Relaxed structures from a DFT study of Cu3P (P63cm)

They can include metastable forms and reference structures, such as a clean host or a free molecule. Learned potentials proposed many of the starting structures, and made any amorphous part.

A crystal (Cu3P), relaxed in rev-vdW-DF2:
{"group": "P6_3cm", "cell": {"a": 6.955, "c": 7.184}, "sites": [["Cu", "2a", 0, 0, 0.3302], ["Cu", "4b", "1/3", "2/3", 0.1851], ["Cu", "6c", 0, 0.2714, 0.0788], ["Cu", "6c", 0, 0.3846, 0.4273], ["P", "6c", 0, 0.3309, 0.7519]]}

A crystal (Cu3P), relaxed in rev-vdW-DF2:
{"group": "P-3c1", "cell": {"a": 6.968, "c": 7.179}, "sites": [["Cu", "2a", 0, 0, 0.25], ["Cu", "4d", "1/3", "2/3", 0.1732], ["Cu", "12g", 0.0661, 0.375, 0.9241], ["P", "6f", 0, 0.3366, 0.25]]}
